Relaxed surfaces of La3V2N6 (I4/mmm)

Miller indices refer to the conventional cell with roughly a = 3.9 Å, c = 20.2 Å. A slab's termination, or an adsorbate's site, needn't be the most stable one. Unless it was free, the lattice is the bulk crystal's, which may come from another functional.

A (100) slab with LaN2 beyond the crystal's formula (La16N32V10), relaxed in r2SCAN:
58
Lattice="3.8983 0 0 0 20.0212 0 0 0 25.3858" pbc="T T F"
N 0 18.218 7.666
N 0 12.009 7.843
La 1.949 13.45 7.901
V 1.949 17.791 7.917
N 0 8.462 8.029
La 1.949 9.729 7.972
N 1.949 16.06 8.126
La 0 0.002 9.603
N 1.949 1.878 9.602
N 1.949 18.328 9.648
V 0 7.846 9.686
La 0 16.378 9.745
La 0 3.561 9.759
N 1.949 11.725 9.795
V 0 12.075 9.805
N 1.949 8.357 9.933
N 0 13.837 9.93
N 0 6.106 9.974
N 0 1.741 11.529
V 1.949 2.104 11.631
N 1.949 3.882 11.626
N 0 18.329 11.579
La 1.949 6.436 11.682
N 1.949 16.19 11.699
V 1.949 17.961 11.689
La 1.949 9.928 11.833
N 0 11.724 11.816
La 1.949 13.526 11.762
N 0 8.311 11.921
N 1.949 1.699 13.465
La 0 0.082 13.553
La 0 16.506 13.623
N 1.949 18.308 13.57
La 0 3.575 13.704
V 0 12.071 13.697
N 0 13.842 13.687
N 0 6.129 13.76
V 0 7.907 13.754
N 1.949 11.703 13.807
N 1.949 8.269 13.857
N 1.949 3.904 15.412
N 0 1.653 15.452
N 1.949 16.195 15.455
La 1.949 6.45 15.627
La 1.949 13.654 15.64
V 1.949 17.957 15.581
N 0 18.307 15.591
V 1.949 2.165 15.7
N 0 11.704 15.738
N 0 8.133 15.783
La 1.949 10.009 15.783
N 0 13.972 17.26
La 0 0.282 17.413
N 1.949 1.548 17.357
V 0 12.241 17.469
La 0 16.582 17.485
N 1.949 18.022 17.543
N 1.949 11.814 17.72

A (100) slab with La4N6 beyond the crystal's formula (La19N36V10), relaxed in r2SCAN:
65
Lattice="3.8983 0 0 0 20.0212 0 0 0 27.335" pbc="T T F"
La 0 16.686 7.738
N 1.949 18.422 7.821
La 0 0.398 7.936
N 1.949 1.749 8.017
N 0 14.526 8.107
La 1.949 13.794 9.215
V 1.949 18.095 9.641
V 1.949 2.297 9.67
N 1.949 16.34 9.701
N 0 18.482 9.74
N 0 8.071 9.77
La 1.949 9.983 9.832
N 0 11.528 9.753
N 0 1.772 9.938
La 1.949 6.474 9.862
N 1.949 4.029 10.026
V 0 12.059 11.457
N 0 13.809 11.552
La 0 16.477 11.559
La 0 0.068 11.745
N 1.949 8.281 11.688
N 1.949 11.601 11.684
N 1.949 18.399 11.681
La 0 3.615 11.757
V 0 7.893 11.801
N 1.949 1.78 11.929
N 0 6.148 11.855
La 1.949 13.54 13.469
N 1.949 16.097 13.478
N 0 18.209 13.543
N 0 8.309 13.646
V 1.949 17.876 13.589
V 1.949 2.145 13.746
La 1.949 10.011 13.667
N 0 11.712 13.689
N 0 1.812 13.792
N 1.949 3.924 13.856
La 1.949 6.481 13.865
N 1.949 18.241 15.406
V 0 12.128 15.534
N 0 13.873 15.48
N 1.949 11.74 15.647
La 0 16.406 15.578
La 0 19.953 15.589
N 1.949 1.622 15.654
N 1.949 8.42 15.651
La 0 3.544 15.775
N 0 6.212 15.783
V 0 7.963 15.878
N 1.949 15.993 17.309
N 0 18.249 17.397
La 1.949 10.038 17.503
La 1.949 13.547 17.473
N 0 1.539 17.595
N 1.949 3.681 17.633
N 0 8.493 17.582
N 0 11.95 17.565
V 1.949 1.927 17.694
V 1.949 17.724 17.665
La 1.949 6.228 18.12
N 0 5.495 19.228
N 1.949 18.273 19.318
La 0 19.623 19.399
N 1.949 1.599 19.514
La 0 3.335 19.597

A (100) slab with La3N4 beyond the crystal's formula (La18N34V10), relaxed in r2SCAN:
62
Lattice="3.8983 0 0 0 20.0212 0 0 0 25.3858" pbc="T T F"
N 0 18.265 7.733
N 0 8.502 7.838
N 0 12.078 7.78
La 1.949 6.536 7.866
La 1.949 9.975 7.891
La 1.949 13.569 7.868
V 1.949 17.844 7.966
N 1.949 16.106 8.119
N 1.949 4.451 8.258
La 0 3.732 9.411
La 0 0.022 9.74
N 1.949 8.466 9.737
N 1.949 11.808 9.724
N 1.949 18.291 9.726
N 1.949 1.603 9.848
N 0 6.3 9.76
V 0 8.046 9.787
V 0 12.152 9.759
La 0 16.42 9.766
N 0 13.908 9.881
V 1.949 2.074 11.578
N 1.949 3.848 11.738
N 0 8.365 11.663
N 0 11.781 11.735
La 1.949 13.559 11.731
N 1.949 16.174 11.737
V 1.949 17.935 11.743
N 0 18.299 11.667
N 0 1.676 11.777
La 1.949 6.465 11.77
La 1.949 9.98 11.751
La 0 0.031 13.635
La 0 3.546 13.616
N 0 6.163 13.647
N 1.949 8.335 13.609
V 0 12.097 13.643
N 0 13.858 13.648
N 1.949 1.646 13.723
N 1.949 11.733 13.718
La 0 16.473 13.655
N 1.949 18.251 13.65
V 0 7.936 13.808
N 0 8.408 15.538
N 1.949 16.124 15.505
N 0 1.544 15.649
V 1.949 1.965 15.598
N 1.949 3.71 15.626
La 1.949 9.988 15.645
La 1.949 13.611 15.62
V 1.949 17.88 15.627
N 0 11.741 15.66
N 0 18.224 15.662
La 1.949 6.279 15.975
N 0 5.56 17.128
N 0 13.925 17.267
V 0 12.188 17.419
La 0 0.036 17.495
N 1.949 1.508 17.548
La 0 3.474 17.52
La 0 16.463 17.518
N 1.949 17.954 17.605
N 1.949 11.767 17.653

A (100) slab with La4N4 beyond the crystal's formula (La19N34V10), relaxed in r2SCAN:
63
Lattice="3.8983 0 0 0 20.0212 0 0 0 27.335" pbc="T T F"
La 0 16.543 7.808
N 1.949 18.611 7.789
La 0 19.964 7.916
N 0 14.451 8.16
La 1.949 13.691 9.304
N 0 1.73 9.623
N 1.949 16.31 9.655
V 1.949 18.067 9.742
N 0 18.441 9.715
N 0 8.028 9.767
N 0 11.522 9.762
La 1.949 6.47 9.935
La 1.949 9.947 9.862
V 1.949 2.224 9.995
N 1.949 3.951 10.142
V 0 12.032 11.473
N 0 13.83 11.573
La 0 16.43 11.587
La 0 0.044 11.738
N 1.949 1.761 11.744
N 1.949 8.267 11.711
N 1.949 11.629 11.682
N 1.949 18.318 11.656
V 0 7.906 11.843
La 0 3.673 11.871
N 0 6.127 11.897
La 1.949 13.533 13.443
N 1.949 16.138 13.509
V 1.949 17.929 13.544
N 0 18.249 13.614
N 0 1.772 13.721
N 0 8.295 13.664
La 1.949 10.011 13.667
N 0 11.726 13.671
V 1.949 2.092 13.791
N 1.949 3.883 13.826
La 1.949 6.488 13.892
N 0 13.895 15.438
V 0 12.115 15.492
La 0 16.348 15.464
N 1.949 11.754 15.624
N 1.949 18.26 15.591
La 0 19.977 15.597
N 1.949 1.704 15.679
La 0 3.591 15.748
N 1.949 8.392 15.653
N 0 6.192 15.762
V 0 7.99 15.861
N 1.949 16.07 17.193
V 1.949 17.797 17.34
La 1.949 13.551 17.4
La 1.949 10.074 17.473
N 0 1.58 17.62
V 1.949 1.954 17.592
N 0 8.499 17.573
N 0 11.993 17.567
N 1.949 3.711 17.68
N 0 18.291 17.712
La 1.949 6.331 18.031
N 0 5.57 19.175
La 0 0.057 19.419
N 1.949 1.41 19.546
La 0 3.478 19.527

A (100) slab with La6N8 beyond the crystal's formula (La18N32V8), relaxed in r2SCAN:
58
Lattice="3.8983 0 0 0 20.0212 0 0 0 25.3858" pbc="T T F"
N 1.949 1.708 7.848
La 0 3.496 7.83
La 0 16.525 7.83
N 1.949 18.313 7.848
La 0 0 7.902
N 0 5.605 8.223
N 0 14.417 8.223
La 1.949 6.312 9.406
La 1.949 13.709 9.406
N 0 1.654 9.744
N 0 18.367 9.744
V 1.949 2.06 9.782
N 1.949 3.796 9.819
N 1.949 16.225 9.819
V 1.949 17.962 9.782
N 0 8.386 9.882
La 1.949 10.011 9.914
N 0 11.635 9.882
V 0 7.903 11.607
V 0 12.118 11.607
La 0 0 11.723
N 1.949 1.692 11.676
N 0 6.145 11.72
N 0 13.876 11.72
N 1.949 18.33 11.676
La 0 3.571 11.751
N 1.949 8.326 11.775
N 1.949 11.695 11.775
La 0 16.45 11.751
N 0 1.685 13.611
La 1.949 6.44 13.635
La 1.949 13.582 13.635
N 0 18.336 13.611
N 1.949 3.866 13.666
N 0 8.319 13.71
La 1.949 10.011 13.663
N 0 11.702 13.71
N 1.949 16.156 13.666
V 1.949 2.108 13.779
V 1.949 17.914 13.779
La 0 0 15.472
N 1.949 1.624 15.504
N 1.949 18.397 15.504
N 0 6.214 15.566
V 0 7.951 15.604
N 1.949 8.356 15.641
N 1.949 11.665 15.641
V 0 12.07 15.604
N 0 13.807 15.566
La 0 3.698 15.98
La 0 16.323 15.98
N 1.949 4.406 17.163
N 1.949 15.615 17.163
N 0 8.302 17.538
La 1.949 10.011 17.483
N 0 11.719 17.538
La 1.949 6.514 17.556
La 1.949 13.507 17.556

A (100) slab with La2N6V2 beyond the crystal's formula (La17N36V12), relaxed in r2SCAN:
65
Lattice="3.8983 0 0 0 20.0212 0 0 0 27.335" pbc="T T F"
N 0 1.583 7.72
La 1.949 6.294 7.774
N 0 7.56 7.761
V 1.949 2.032 7.95
N 1.949 3.757 8.102
V 0 7.769 9.502
N 1.949 1.548 9.699
N 1.949 8.023 9.699
N 1.949 11.885 9.667
La 0 19.986 9.713
La 0 3.542 9.759
N 1.949 18.03 9.777
N 0 6.011 9.931
V 0 12.274 9.922
La 0 16.442 9.896
N 0 14.012 10.171
N 0 1.628 11.641
La 1.949 6.418 11.639
La 1.949 10.054 11.552
N 0 11.713 11.621
V 1.949 1.991 11.733
N 1.949 3.762 11.679
V 1.949 17.921 11.741
N 0 18.241 11.731
N 0 8.352 11.755
La 1.949 13.612 11.825
N 1.949 16.15 11.883
V 0 7.994 13.512
N 1.949 1.705 13.615
La 0 3.561 13.614
N 0 6.187 13.577
N 1.949 11.681 13.616
La 0 0 13.667
N 1.949 8.34 13.719
La 0 16.461 13.721
N 1.949 18.316 13.72
V 0 12.027 13.823
N 0 13.834 13.758
N 1.949 3.872 15.452
La 1.949 6.409 15.51
N 0 1.781 15.604
V 1.949 2.1 15.594
N 0 11.669 15.58
V 1.949 18.03 15.602
N 0 8.308 15.714
La 1.949 13.603 15.696
N 1.949 16.259 15.656
N 0 18.393 15.694
La 1.949 9.967 15.783
N 0 6.01 17.164
La 0 3.579 17.439
V 0 7.747 17.413
N 0 14.01 17.404
La 0 0.035 17.622
N 1.949 1.991 17.558
N 1.949 11.998 17.636
La 0 16.479 17.576
N 1.949 18.473 17.636
N 1.949 8.136 17.668
V 0 12.252 17.833
N 1.949 16.265 19.233
V 1.949 17.989 19.385
N 0 12.461 19.574
La 1.949 13.727 19.561
N 0 18.438 19.615
